Relaxed crystal structures

Mg2Ir2Al (I4/mmm), relaxed in r2SCAN:
{"group": "I4/mmm", "cell": {"a": 3.046, "c": 16.577}, "sites": [["Al", "2a", 0, 0, 0], ["Ir", "4e", 0, 0, 0.4118], ["Mg", "4e", 0, 0, 0.1819]]}

Mg2Ir2Ga (I4/mmm), relaxed in r2SCAN:
{"group": "I4/mmm", "cell": {"a": 3.069, "c": 16.447}, "sites": [["Ga", "2a", 0, 0, 0], ["Ir", "4e", 0, 0, 0.4108], ["Mg", "4e", 0, 0, 0.1826]]}

Mg2Ir2Zn (I4/mmm), relaxed in r2SCAN:
{"group": "I4/mmm", "cell": {"a": 3.11, "c": 15.765}, "sites": [["Zn", "2a", 0, 0, 0], ["Ir", "4e", 0, 0, 0.407], ["Mg", "4e", 0, 0, 0.1841]]}

ScMg2Ir2 (I4/mmm), relaxed in r2SCAN:
{"group": "I4/mmm", "cell": {"a": 3.193, "c": 16.227}, "sites": [["Sc", "2a", 0, 0, 0], ["Ir", "4e", 0, 0, 0.4002], ["Mg", "4e", 0, 0, 0.1883]]}

Mg2Ir (I4/mmm), relaxed in revTPSS:
{"group": "I4/mmm", "cell": {"a": 3.208, "c": 9.59}, "sites": [["Ir", "2a", 0, 0, 0], ["Mg", "4e", 0, 0, 0.3519]]}

Mg2HfIr2 (I4/mmm), relaxed in r2SCAN:
{"group": "I4/mmm", "cell": {"a": 3.211, "c": 16.36}, "sites": [["Hf", "2a", 0, 0, 0], ["Ir", "4e", 0, 0, 0.4029], ["Mg", "4e", 0, 0, 0.1908]]}
